Relaxed structures from a DFT study of interstitial C near the interface of SiO2 on 4H-SiC(1-100)

They can include metastable forms and reference structures, such as a clean host or a free molecule. Learned potentials proposed many of the starting structures, and made any amorphous part.

A periodic cell (C81H4O69Si112, charge -1, net moment 1 μB), relaxed in r2SCAN:
266
Lattice="12.3112 0 0 0 10.0772 0 -0.1149 0.7693 25.09" pbc="T T T"
Si 7.628 5.17 0.188
Si 4.535 5.281 0.172
C 7.766 7.075 0.206
C 1.497 7.188 0.236
C 4.613 7.196 0.151
H 3.046 10.035 0.172
Si 1.486 5.298 0.315
Si 10.756 5.149 0.351
C 10.749 7.04 0.371
Si 6.103 2.696 1.138
Si 3.034 2.787 1.122
C 9.159 4.546 1.126
C 6.081 4.58 1.051
Si 3.064 7.768 1.132
Si 6.169 7.777 1.058
Si 9.192 2.702 1.225
Si 12.303 2.656 1.16
C -0.003 4.542 1.174
C 3.042 4.682 1.182
Si 9.22 7.763 1.2
Si 12.289 7.766 1.185
C 3.052 9.636 1.196
C 12.243 9.644 1.191
C 6.174 9.66 1.158
C 9.2 9.658 1.176
Si 1.509 0.2 2.044
Si 4.6 0.208 2.026
C 1.536 2.093 2.029
C 4.559 2.107 2.003
Si 7.672 0.194 2.091
Si 10.731 0.191 2.096
C 7.641 2.091 2.065
C 10.75 2.087 2.068
Si 6.116 5.223 2.879
Si 9.187 5.218 2.918
C 3.062 7.144 2.917
C 6.155 7.122 2.854
C 9.214 7.114 2.948
C 12.295 7.108 2.942
Si 12.291 5.207 2.952
Si 3.054 5.256 2.95
Si 1.522 2.712 3.819
Si 4.578 2.716 3.802
Si 7.658 2.711 3.83
Si 10.748 2.709 3.835
C 1.52 4.602 3.841
C 4.592 4.606 3.807
C 7.651 4.6 3.8
C 10.734 4.597 3.814
Si 7.67 7.741 3.817
Si 10.756 7.738 3.842
Si 1.523 7.753 3.831
Si 4.61 7.758 3.792
C 1.51 9.641 3.82
C 4.603 9.647 3.804
C 7.674 9.629 3.843
C 10.742 9.627 3.848
Si 3.058 0.189 4.708
Si 6.131 0.192 4.714
Si 9.209 0.186 4.734
Si 12.287 0.189 4.721
C 3.052 2.086 4.699
C 6.12 2.087 4.689
C 9.206 2.085 4.713
C 12.288 2.087 4.704
Si 1.514 5.232 5.623
Si 4.594 5.234 5.593
Si 7.663 5.232 5.591
Si 10.743 5.231 5.601
C 1.522 7.126 5.61
C 4.604 7.13 5.577
C 7.671 7.124 5.591
C 10.754 7.121 5.61
Si -0.029 2.712 6.484
Si 3.049 2.71 6.479
Si 6.13 2.711 6.465
Si 9.214 2.711 6.494
C 3.059 4.602 6.5
C 6.126 4.6 6.47
C 9.208 4.6 6.479
C 12.274 4.601 6.495
Si -0.02 7.746 6.513
Si 3.067 7.748 6.503
Si 9.213 7.748 6.496
Si 6.137 7.752 6.489
C -0.026 9.633 6.484
C 3.057 9.637 6.485
C 6.138 9.639 6.481
C 9.216 9.636 6.497
C 1.499 2.081 7.349
C 4.599 2.085 7.326
C 7.67 2.086 7.354
C 10.755 2.09 7.388
Si 1.506 10.262 7.376
Si 4.602 10.265 7.375
Si 7.677 10.268 7.378
Si 10.757 10.267 7.389
Si 6.124 5.238 8.249
Si 3.06 5.232 8.3
Si 9.211 5.234 8.267
Si 12.271 5.234 8.287
C -0.021 7.123 8.293
C 3.072 7.125 8.286
C 6.145 7.128 8.257
C 9.215 7.126 8.268
Si 1.495 2.707 9.123
Si 4.599 2.723 9.082
Si 7.669 2.716 9.129
C 1.49 4.59 9.148
C 7.661 4.603 9.102
C 1.497 9.633 9.138
C 4.617 9.627 9.142
C 7.687 9.642 9.144
Si 10.76 2.713 9.184
C 4.615 4.607 9.18
C 10.731 4.603 9.201
Si 1.535 7.741 9.207
Si 4.62 7.74 9.191
Si 10.745 7.748 9.181
Si 7.678 7.757 9.164
C 10.762 9.637 9.155
C 3.061 2.063 9.874
C 6.116 2.089 9.965
C 9.204 2.08 10.019
Si 3.056 10.251 9.991
Si 6.146 10.284 10.027
Si 9.232 10.271 10.037
C -0.01 2.095 10.101
Si -0.021 10.263 10.075
Si 1.485 5.219 10.933
Si 7.65 5.251 10.854
C 7.687 7.144 10.946
Si 4.638 5.226 11.017
Si 10.724 5.254 11.009
C 1.536 7.085 10.971
C 4.676 7.115 10.967
C 10.728 7.139 10.98
Si 3.052 2.628 11.602
Si 6.083 2.694 11.721
C 3.027 4.511 11.746
C 2.867 9.569 11.651
Si 9.223 2.69 11.791
C 9.128 4.564 11.77
Si -0.005 7.736 11.809
C 6.268 9.711 11.779
C 9.276 9.68 11.815
Si -0.015 2.747 11.922
C 6.221 4.559 11.871
C 12.248 4.629 11.924
Si 3.175 7.72 11.942
Si 6.172 7.838 11.863
Si 9.205 7.803 11.858
C 12.248 9.608 11.86
C 1.602 2.034 12.641
C 4.543 2.103 12.609
C 7.626 2.116 12.638
Si 1.493 10.226 12.647
C 10.739 2.074 12.716
Si 7.764 10.325 12.671
C 3.785 9.227 12.793
Si 10.772 10.275 12.781
Si 5.037 10.424 13.03
O 8.714 4.931 13.151
O 3.214 6.733 13.283
O 12.244 7.077 13.321
Si 7.17 4.444 13.525
Si 2.918 5.189 13.471
O 6.44 7.533 13.49
O 9.043 7.509 13.49
Si 0.044 5.474 13.613
H 10.673 2.469 13.739
O 2.113 2.475 13.949
O 7.341 2.834 13.897
Si 3.75 2.731 14.133
O 1.486 5.096 14.223
O 1.581 9.729 14.199
O 7.838 9.7 14.187
Si 7.75 8.077 14.328
H 5.69 10.505 14.342
O 3.968 4.341 14.385
O 10.828 9.812 14.363
O 11.315 5.099 14.799
O 6.662 5.116 14.873
O 4.146 2.03 15.514
Si 1.727 9.01 15.629
O 2.77 7.762 15.714
O 7.684 7.792 15.925
Si 11.184 9.405 15.89
O 0.222 8.506 15.995
Si 11.292 4.687 16.357
Si 6.08 5.162 16.373
O 5.054 6.417 16.433
O 10.988 3.098 16.456
O 9.962 8.676 16.628
O 2.26 10.113 16.716
O 11.505 0.619 16.797
Si 3.965 7.538 16.793
Si 4.161 2.836 16.916
O 5.456 3.778 16.938
O 2.929 3.872 17.099
O 0.406 4.939 17.135
O 10.075 5.447 17.088
O 4.602 9.036 17.08
Si 8.507 8.346 17.241
O 7.361 5.281 17.313
Si 11.677 2.038 17.463
O 0.912 2.436 17.716
Si 3.557 10.158 17.698
Si 1.501 3.943 17.827
O 4.136 1.58 17.953
Si 8.76 5.536 18.022
O 7.764 9.634 17.956
O 3.239 7.103 18.189
O 8.661 7.146 18.362
O 11.013 2.147 18.93
O 8.871 4.365 19.163
O 3.149 9.589 19.168
O 1.778 4.354 19.367
Si 3.316 8.011 19.528
Si 8.006 10.201 19.49
O 9.581 9.795 19.616
O 7.875 1.784 19.783
O 4.799 7.78 20.13
Si 8.545 3.245 20.321
O 11.686 8.162 20.346
Si 11.268 2.164 20.529
O 2.077 7.591 20.456
O 7.003 9.312 20.465
Si 10.664 9.379 20.738
Si 1.19 4.347 20.869
O 11.531 0.645 21.041
O 0.187 3.086 21.016
O 9.891 2.786 21.106
O 0.37 5.741 21.074
Si 0.604 7.347 21.067
Si 6.093 8.063 21.051
O 6.917 6.669 21.227
O 7.769 4.175 21.445
O 2.427 4.152 21.937
O 9.668 8.984 21.941
Si 7.789 5.65 22.157
O 9.229 6.434 22.339
O 5.482 8.336 22.518
O 0.621 7.911 22.57
Si 9.369 7.897 23.065
O 2.938 8.971 23.112
Si 2.741 4.514 23.485
Si 1.409 8.798 23.646
Si 4.477 8.929 23.612
O 4.094 5.424 23.747
O 7.306 5.479 23.71
O 0.773 10.313 23.683
O 4.974 10.494 23.732
O 7.651 0.904 23.856
O 10.499 0.876 23.888
O 1.458 5.43 23.902
O 7.994 8.247 23.901
H 10.699 5.502 24.03
O 10.648 8.128 24.041
Si 11.988 1.044 24.566
Si 6.176 1.119 24.556
Si 9.075 1.21 24.601
O 2.86 3.267 24.561
O 5.962 2.73 24.745
O -0.088 2.663 24.765
O 9.084 2.833 24.81

A periodic cell (C81H4O69Si112, charge -1, net moment 1 μB), relaxed in r2SCAN:
266
Lattice="12.3112 0 0 0 10.0772 0 -0.1149 0.7693 25.09" pbc="T T T"
C 4.608 7.208 0.145
Si 7.626 5.18 0.188
Si 4.531 5.294 0.173
C 7.761 7.085 0.199
C 1.492 7.2 0.235
H 3.038 10.049 0.168
Si 1.482 5.31 0.315
Si 10.752 5.162 0.354
C 10.743 7.054 0.372
Si 6.097 2.708 1.136
Si 3.029 2.801 1.128
C 6.077 4.593 1.051
C 9.155 4.56 1.129
Si 3.059 7.782 1.127
Si 6.164 7.789 1.052
Si 9.186 2.716 1.225
Si 12.297 2.67 1.158
C 12.303 4.556 1.176
C 3.037 4.696 1.185
Si 9.213 7.777 1.196
Si 12.283 7.78 1.183
C 3.045 9.651 1.192
C 6.168 9.673 1.154
C 9.193 9.673 1.172
C 12.236 9.658 1.188
Si 1.501 0.215 2.04
Si 4.594 0.223 2.022
C 1.529 2.108 2.03
C 4.553 2.122 2.005
Si 7.665 0.209 2.087
Si 10.723 0.206 2.092
C 7.634 2.106 2.064
C 10.744 2.101 2.068
C 6.148 7.138 2.85
Si 6.111 5.238 2.879
Si 9.181 5.234 2.92
C 9.205 7.13 2.945
C 12.288 7.125 2.941
C 3.056 7.161 2.915
Si 12.285 5.223 2.953
Si 3.047 5.273 2.952
Si 1.513 2.731 3.82
Si 4.571 2.733 3.803
Si 7.651 2.727 3.83
Si 10.741 2.726 3.835
C 1.513 4.621 3.844
C 4.586 4.624 3.808
C 7.644 4.616 3.802
C 10.728 4.614 3.817
Si 1.516 7.771 3.829
Si 4.604 7.775 3.788
Si 7.661 7.757 3.816
Si 10.747 7.755 3.835
C 7.667 9.645 3.84
C 10.733 9.644 3.843
C 1.5 9.659 3.816
C 4.595 9.664 3.8
Si 3.047 0.209 4.7
Si 6.123 0.208 4.709
Si 9.201 0.204 4.731
Si 12.275 0.21 4.717
C 3.043 2.106 4.699
C 6.112 2.103 4.691
C 9.198 2.102 4.713
C 12.279 2.108 4.706
Si 7.657 5.249 5.594
Si 1.507 5.253 5.626
Si 4.588 5.253 5.593
Si 10.737 5.25 5.604
C 1.514 7.148 5.609
C 4.598 7.149 5.573
C 7.662 7.141 5.592
C 10.744 7.14 5.601
Si 3.04 2.734 6.479
Si 6.12 2.727 6.466
Si 9.205 2.729 6.496
Si 12.27 2.738 6.487
C 3.053 4.625 6.503
C 6.119 4.617 6.471
C 9.203 4.618 6.484
C 12.268 4.625 6.504
Si 3.062 7.772 6.496
Si 6.128 7.767 6.493
Si 9.208 7.766 6.491
Si 12.276 7.77 6.503
C 3.041 9.661 6.472
C 6.129 9.654 6.474
C 9.207 9.655 6.494
C 12.27 9.659 6.48
C 4.585 2.099 7.327
C 1.489 2.119 7.355
C 7.66 2.101 7.354
C 10.744 2.115 7.394
Si 1.49 10.299 7.362
Si 4.587 10.277 7.355
Si 7.667 10.283 7.372
Si 10.742 10.291 7.393
Si 3.054 5.261 8.302
Si 6.119 5.252 8.251
Si 9.211 5.253 8.273
Si 12.265 5.263 8.3
C 6.132 7.143 8.268
C 9.216 7.144 8.259
C 3.065 7.153 8.281
C 12.269 7.15 8.277
Si 1.478 2.75 9.136
Si 4.586 2.732 9.086
Si 7.656 2.725 9.131
C 7.656 4.612 9.101
Si 1.503 7.792 9.149
C 4.588 9.636 9.115
C 1.469 9.673 9.117
C 7.676 9.65 9.138
Si 10.747 2.745 9.193
C 1.495 4.645 9.178
C 4.609 4.617 9.177
C 10.728 4.635 9.22
Si 4.602 7.752 9.213
Si 7.687 7.763 9.152
Si 10.736 7.772 9.198
C 10.742 9.664 9.163
C 3.04 2.089 9.894
Si 3.027 10.276 9.949
C 6.101 2.081 9.961
C 9.19 2.103 10.023
Si 6.122 10.276 9.991
Si 9.208 10.295 10.048
C -0.024 2.138 10.103
Si 12.262 10.311 10.082
Si 7.659 5.237 10.857
C 7.75 7.133 10.924
C 1.473 7.245 10.909
Si 4.673 5.208 11.013
Si 1.527 5.319 10.965
Si 10.735 5.296 11.042
C 4.771 7.075 10.984
C 10.725 7.178 10.997
Si 3.005 2.672 11.623
C 2.946 9.609 11.65
Si 6.044 2.639 11.734
C 6.158 9.666 11.746
Si 9.198 2.704 11.801
C 3.06 4.578 11.784
C 9.131 4.576 11.789
Si -0.008 7.836 11.843
Si 6.281 7.805 11.807
C 9.202 9.715 11.836
Si -0.016 2.778 11.936
C 6.216 4.516 11.868
C -0.015 4.682 11.938
Si 9.224 7.834 11.869
C 12.197 9.691 11.857
C 2.184 8.167 11.985
Si 3.778 7.625 12.472
C 1.569 2.015 12.647
C 4.478 1.981 12.567
C 7.597 2.113 12.643
Si 4.533 10.122 12.592
C 10.716 2.13 12.724
Si 1.51 10.136 12.659
Si 7.639 10.332 12.677
Si 10.729 10.34 12.786
O 8.689 4.952 13.163
O 12.175 7.116 13.323
O 6.517 7.471 13.429
Si 7.145 4.441 13.523
O 9.075 7.584 13.514
Si 3.117 5.129 13.559
Si 0.132 5.541 13.612
O 3.979 6.487 13.617
H 10.643 2.534 13.743
O 7.306 2.831 13.9
O 2.079 2.479 13.957
H 4.566 9.813 14.047
Si 3.733 2.528 14.152
O 1.643 5.352 14.174
O 7.64 9.716 14.197
Si 7.742 8.088 14.326
O 1.738 9.845 14.259
O 4.014 4.112 14.442
O 10.804 9.872 14.37
O 11.461 5.071 14.813
O 6.632 5.123 14.864
O 4.143 1.851 15.546
Si 1.763 9.035 15.646
O 2.806 7.777 15.69
O 7.684 7.783 15.918
O 0.242 8.525 15.924
Si 11.19 9.409 15.874
O 11.043 3.068 16.446
Si 11.355 4.657 16.364
Si 6.081 5.113 16.372
O 5.043 6.358 16.494
O 9.976 8.647 16.6
O 11.51 0.584 16.835
Si 3.968 7.51 16.806
O 2.263 10.064 16.814
Si 4.191 2.751 16.903
O 5.483 3.699 16.895
O 2.959 3.789 17.097
O 10.11 5.405 17.066
O 4.623 8.996 17.114
O 0.457 4.899 17.165
Si 8.524 8.322 17.228
O 7.385 5.226 17.288
Si 11.697 2.011 17.479
O 0.932 2.392 17.76
Si 1.545 3.891 17.849
Si 3.59 10.12 17.752
O 7.786 9.61 17.948
O 4.181 1.539 17.994
Si 8.785 5.497 17.994
O 3.196 7.098 18.185
O 8.681 7.108 18.331
O 11.008 2.146 18.933
O 8.892 4.341 19.152
O 3.204 9.562 19.23
O 1.829 4.323 19.383
Si 3.329 7.973 19.545
Si 8.018 10.18 19.482
O 9.594 9.772 19.608
O 7.892 1.763 19.782
O 4.819 7.701 20.114
Si 8.561 3.229 20.318
O 11.699 8.144 20.343
O 7.003 9.289 20.447
Si 11.277 2.152 20.529
O 2.095 7.561 20.482
Si 10.677 9.363 20.731
Si 1.207 4.329 20.872
O 0.2 3.071 21.012
Si 6.097 8.041 21.042
O 11.543 10.707 21.032
O 9.902 2.772 21.113
O 0.379 5.721 21.069
Si 0.612 7.328 21.073
O 6.934 6.66 21.239
O 7.788 4.167 21.44
O 9.676 8.977 21.934
O 2.434 4.142 21.95
Si 7.805 5.638 22.162
O 9.242 6.427 22.348
O 5.464 8.341 22.495
O 0.616 7.902 22.573
Si 9.37 7.898 23.063
O 2.93 8.982 23.109
Si 2.741 4.519 23.494
Si 1.401 8.803 23.642
Si 4.471 8.937 23.6
O 7.315 5.471 23.713
O 0.761 10.317 23.677
O 4.974 10.499 23.723
O 4.093 5.431 23.751
O 7.646 0.917 23.852
O 10.492 0.89 23.882
O 1.458 5.437 23.904
O 7.989 8.25 23.89
H 10.696 5.513 24.034
O 10.644 8.142 24.043
Si 6.17 1.131 24.551
Si 11.981 1.055 24.562
Si 9.069 1.225 24.597
O 2.858 3.274 24.57
O 5.954 2.741 24.743
O -0.093 2.675 24.763
O 9.078 2.847 24.81

A periodic cell (C81H4O69Si112), relaxed in r2SCAN:
266
Lattice="12.3112 0 0 0 10.0772 0 -0.1149 0.7693 25.09" pbc="T T T"
Si 7.644 5.174 0.192
Si 4.548 5.285 0.167
C 7.78 7.078 0.203
C 1.509 7.193 0.233
C 4.625 7.199 0.151
H 3.057 10.038 0.164
Si 10.773 5.154 0.349
Si 1.499 5.303 0.311
C 10.762 7.046 0.369
Si 6.118 2.701 1.13
Si 3.047 2.794 1.117
C 6.094 4.586 1.052
C 9.176 4.552 1.127
Si 3.076 7.773 1.125
Si 6.183 7.782 1.051
Si 0.005 2.663 1.154
Si 9.207 2.708 1.218
C 0.011 4.548 1.175
C 3.055 4.687 1.181
Si 9.235 7.769 1.194
Si 12.302 7.772 1.18
C 3.065 9.642 1.189
C 6.19 9.665 1.151
C 9.215 9.664 1.166
C 12.255 9.651 1.185
Si 1.52 0.207 2.032
Si 4.615 0.215 2.012
C 1.549 2.1 2.026
C 4.573 2.114 1.998
Si 7.69 0.201 2.078
Si 10.742 0.198 2.086
C 7.656 2.097 2.059
C 10.763 2.093 2.066
Si -0.007 5.215 2.948
Si 6.131 5.229 2.874
Si 9.203 5.225 2.913
Si 3.067 5.264 2.945
C -0.004 7.116 2.942
C 6.17 7.129 2.853
C 9.23 7.121 2.946
C 3.075 7.152 2.916
Si 1.533 2.722 3.81
Si 4.594 2.725 3.791
Si 7.676 2.719 3.82
Si 10.761 2.717 3.828
C 1.533 4.612 3.842
C 4.607 4.615 3.805
C 7.668 4.607 3.799
C 10.748 4.605 3.816
Si 7.688 7.748 3.81
Si 10.769 7.745 3.836
Si 1.535 7.762 3.824
Si 4.625 7.766 3.782
C 1.52 9.65 3.812
C 7.697 9.636 3.834
C 10.753 9.633 3.843
C 4.619 9.656 3.794
Si -0.017 0.199 4.705
Si 3.069 0.201 4.684
Si 6.156 0.201 4.688
Si 9.226 0.194 4.733
C -0.012 2.097 4.702
C 3.065 2.097 4.69
C 6.138 2.095 4.681
C 9.221 2.092 4.716
Si 1.526 5.243 5.618
Si 4.61 5.244 5.585
Si 7.683 5.24 5.585
Si 10.755 5.239 5.598
C 1.534 7.138 5.612
C 4.619 7.141 5.575
C 7.692 7.131 5.59
C 10.768 7.129 5.612
Si 6.153 2.724 6.448
Si -0.023 2.726 6.475
Si 3.063 2.726 6.461
Si 9.228 2.717 6.493
C -0.026 4.615 6.5
C 3.073 4.616 6.499
C 6.145 4.61 6.465
C 9.224 4.607 6.486
Si -0.009 7.754 6.511
Si 3.08 7.761 6.49
Si 6.157 7.757 6.477
Si 9.23 7.754 6.497
C -0.026 9.642 6.474
C 6.172 9.644 6.452
C 9.235 9.643 6.509
C 3.068 9.652 6.465
C 1.509 2.1 7.34
C 4.617 2.099 7.306
Si 1.501 10.282 7.327
Si 4.64 10.281 7.299
C 7.684 2.091 7.356
C 10.769 2.099 7.399
Si 7.693 10.274 7.376
Si 10.772 10.276 7.404
Si 6.148 5.248 8.238
Si -0.035 5.25 8.288
Si 3.075 5.245 8.29
Si 9.228 5.238 8.272
C -0.008 7.139 8.305
C 3.084 7.139 8.285
C 6.163 7.136 8.253
C 9.236 7.132 8.279
C 4.665 9.639 9.046
Si 1.491 2.742 9.103
Si 7.684 2.714 9.128
Si 4.631 2.75 9.053
C 7.676 4.601 9.107
C 1.483 9.651 9.095
Si 10.769 2.721 9.192
C 1.499 4.616 9.151
C 4.638 4.621 9.168
C 10.746 4.613 9.221
Si 4.632 7.746 9.177
Si 1.555 7.754 9.2
Si 7.695 7.754 9.163
Si 10.759 7.755 9.202
C 7.698 9.642 9.159
C 10.786 9.646 9.195
Si 3.087 10.36 9.724
C 3.075 2.121 9.837
C 6.122 2.081 9.962
C 9.216 2.081 10.032
Si 6.14 10.276 10.005
C 0.009 2.109 10.111
Si 0.012 10.285 10.107
Si 9.239 10.274 10.055
Si 1.5 5.211 10.942
Si 7.664 5.226 10.861
C 7.706 7.126 10.948
Si 4.667 5.199 11.005
Si 10.738 5.252 11.037
C 1.543 7.097 10.984
C 4.7 7.084 10.963
C 10.743 7.147 11.017
C 3.116 9.391 11.173
Si 3.057 2.625 11.589
Si 6.088 2.66 11.722
C 3.048 4.505 11.746
Si 9.228 2.675 11.81
C 9.138 4.551 11.794
Si 0.008 7.742 11.848
Si 6.194 7.777 11.846
C 6.135 9.659 11.785
C 9.243 9.679 11.841
Si -0.004 2.741 11.932
C 6.225 4.526 11.877
C -0.033 4.628 11.95
Si 3.154 7.621 11.898
Si 9.199 7.801 11.889
C 0.033 9.616 11.929
C 1.625 2.015 12.65
C 4.532 2.036 12.598
C 7.621 2.096 12.644
C 3.106 9.359 12.565
C 10.752 2.063 12.733
Si 7.678 10.307 12.681
Si 10.771 10.265 12.816
Si 1.496 10.245 12.947
Si 4.727 10.279 12.889
O 8.709 4.921 13.169
O 3.417 6.716 13.281
O -0.029 7.085 13.354
Si 7.163 4.429 13.542
Si 3.004 5.188 13.479
O 6.404 7.482 13.475
O 8.994 7.537 13.522
Si 0.098 5.479 13.643
H 10.689 2.466 13.755
O 2.138 2.53 13.928
O 7.313 2.811 13.9
Si 3.781 2.698 14.142
O 1.569 5.166 14.223
O 7.66 9.698 14.198
Si 7.675 8.067 14.35
H 5.05 9.966 14.293
O 4.04 4.3 14.367
O 10.793 9.763 14.379
O 1.38 9.943 14.525
O 11.366 5.086 14.81
O 6.66 5.111 14.884
O 4.143 1.988 15.525
O 2.731 7.826 15.717
Si 1.63 9.023 15.835
O 7.611 7.789 15.943
Si 11.129 9.381 15.926
O 0.138 8.439 16.115
Si 11.273 4.683 16.374
Si 6.044 5.171 16.376
O 5.005 6.426 16.4
O 10.964 3.094 16.453
O 9.879 8.683 16.63
O 11.469 0.615 16.788
Si 3.941 7.568 16.791
Si 4.137 2.824 16.922
O 5.418 3.781 16.924
O 2.177 10.042 16.98
O 2.893 3.85 17.062
O 10.03 5.44 17.063
O 4.587 9.063 17.079
O 0.379 4.935 17.163
O 7.313 5.288 17.331
Si 8.442 8.336 17.265
Si 11.649 2.032 17.464
O 0.886 2.426 17.707
Si 1.482 3.929 17.83
Si 3.574 10.148 17.811
O 4.119 1.593 17.983
Si 8.726 5.522 18.025
O 7.713 9.626 17.98
O 3.221 7.142 18.188
O 8.627 7.132 18.37
O 10.992 2.14 18.929
O 8.851 4.344 19.155
O 3.304 9.58 19.305
O 1.792 4.334 19.363
Si 7.993 10.186 19.511
Si 3.361 7.975 19.576
O 9.57 9.771 19.608
O 7.871 1.767 19.803
O 4.839 7.651 20.14
Si 8.545 3.23 20.33
O 11.698 8.15 20.335
Si 11.269 2.153 20.527
O 2.094 7.572 20.469
O 6.993 9.292 20.481
Si 10.667 9.362 20.724
Si 1.197 4.334 20.867
O 0.194 3.071 21.003
O 11.53 10.707 21.024
O 9.897 2.78 21.108
O 0.378 5.729 21.068
Si 0.612 7.335 21.067
Si 6.113 8.024 21.064
O 6.967 6.656 21.248
O 7.785 4.159 21.46
O 2.433 4.145 21.936
O 9.677 8.966 21.931
Si 7.823 5.629 22.176
O 9.263 6.411 22.365
O 5.479 8.313 22.517
O 0.625 7.907 22.567
Si 9.386 7.888 23.066
O 2.947 8.97 23.109
Si 2.752 4.514 23.481
Si 1.416 8.798 23.637
Si 4.486 8.927 23.607
O 4.105 5.425 23.746
O 7.326 5.464 23.723
O 0.784 10.315 23.676
O 4.992 10.489 23.723
O 7.666 0.909 23.847
O 10.513 0.883 23.876
O 1.471 5.432 23.901
O 8.007 8.243 23.897
H 10.721 5.501 24.031
O 10.663 8.139 24.041
Si 6.19 1.122 24.544
Si 12.001 1.049 24.556
Si 9.089 1.217 24.588
O 2.872 3.27 24.56
O 5.975 2.732 24.74
O -0.075 2.669 24.761
O 9.099 2.839 24.805
